Relaxed crystal structures

K6BiH2I (Fm-3m), relaxed in r2SCAN+rVV10:
{"group": "Fm-3m", "cell": {"a": 10.803}, "sites": [["Bi", "4a", 0, 0, 0], ["I", "4b", 0.5, 0.5, 0.5], ["H", "8c", 0.25, 0.25, 0.25], ["K", "24d", 0, 0.25, 0.25]]}

Na6BiH2Br (Fm-3m), relaxed in r2SCAN+rVV10:
{"group": "Fm-3m", "cell": {"a": 9.418}, "sites": [["Bi", "4a", 0, 0, 0], ["Br", "4b", 0.5, 0.5, 0.5], ["H", "8c", 0.25, 0.25, 0.25], ["Na", "24d", 0, 0.25, 0.25]]}

K6BiH2Br (Pmn21), relaxed in r2SCAN+rVV10:
{"group": "Pmn2_1", "cell": {"a": 10.715, "b": 7.605, "c": 7.572}, "sites": [["Bi", "2a", 0, 0.7578, 0.99], ["Br", "2a", 0, 0.2834, 0.4977], ["H", "4b", 0.7491, 0.751, 0.4894], ["K", "2a", 0, 0.2489, 0.0417], ["K", "2a", 0, 0.739, 0.4691], ["K", "4b", 0.7774, 0.0308, 0.7081], ["K", "4b", 0.7382, 0.4868, 0.2528]]}

K6BiH2Br (Fm-3m), relaxed in r2SCAN+rVV10:
{"group": "Fm-3m", "cell": {"a": 10.689}, "sites": [["Bi", "4a", 0, 0, 0], ["Br", "4b", 0.5, 0.5, 0.5], ["H", "8c", 0.25, 0.25, 0.25], ["K", "24d", 0, 0.25, 0.25]]}

Li6BiH2I (P63/mmc), relaxed in r2SCAN+rVV10:
{"group": "P6_3/mmc", "cell": {"a": 6.008, "c": 9.989}, "sites": [["I", "2a", 0, 0, 0], ["Bi", "2c", "1/3", "2/3", 0.25], ["H", "4f", "1/3", "2/3", 0.6166], ["Li", "6g", 0.5, 0, 0], ["Li", "6h", 0.8125, 0.625, 0.25]]}

Cs6BiH2I (Imm2), relaxed in r2SCAN+rVV10:
{"group": "Imm2", "cell": {"a": 8.386, "b": 11.861, "c": 8.393}, "sites": [["Cs", "2a", 0, 0, 0], ["Cs", "2b", 0, 0.5, 0.0181], ["Cs", "8e", 0.2494, 0.2455, 0.2606], ["Bi", "2a", 0, 0, 0.5101], ["H", "4d", 0, 0.25, 0.01], ["I", "2b", 0, 0.5, 0.5101]]}

Na6BiH2Cl (Pmn21), relaxed in r2SCAN+rVV10:
{"group": "Pmn2_1", "cell": {"a": 9.338, "b": 6.667, "c": 6.602}, "sites": [["Bi", "2a", 0, 0.7593, 0.99], ["Cl", "2a", 0, 0.2865, 0.4989], ["H", "4b", 0.7489, 0.7471, 0.4893], ["Na", "2a", 0, 0.2497, 0.0506], ["Na", "2a", 0, 0.7297, 0.471], ["Na", "4b", 0.7796, 0.0291, 0.7087], ["Na", "4b", 0.7357, 0.4944, 0.2454]]}

Na6BiH2Cl (R3), relaxed in r2SCAN+rVV10:
{"group": "R3", "cell": {"a": 6.617, "c": 16.27}, "sites": [["Bi", "3a", 0, 0, 0], ["Cl", "3a", 0, 0, 0.5124], ["H", "3a", 0, 0, 0.248], ["H", "3a", 0, 0, 0.7492], ["Na", "9b", 0.4869, 0.0054, -0.0049], ["Na", "9b", 0.5503, -0.0009, 0.4981]]}

Na6BiH2Br (P4/mmm), relaxed in r2SCAN+rVV10:
{"group": "P4/mmm", "cell": {"a": 4.781, "c": 9.644}, "sites": [["Bi", "1a", 0, 0, 0], ["Br", "1b", 0, 0, 0.5], ["Na", "1c", 0.5, 0.5, 0], ["Na", "1d", 0.5, 0.5, 0.5], ["Na", "4i", 0, 0.5, 0.2225], ["H", "2h", 0.5, 0.5, 0.2767]]}

Na6BiH2Br (P63/mmc), relaxed in r2SCAN+rVV10:
{"group": "P6_3/mmc", "cell": {"a": 6.603, "c": 11.183}, "sites": [["Br", "2a", 0, 0, 0], ["Bi", "2c", "1/3", "2/3", 0.25], ["H", "4f", "1/3", "2/3", 0.6145], ["Na", "6g", 0.5, 0, 0], ["Na", "6h", 0.8257, 0.6514, 0.25]]}
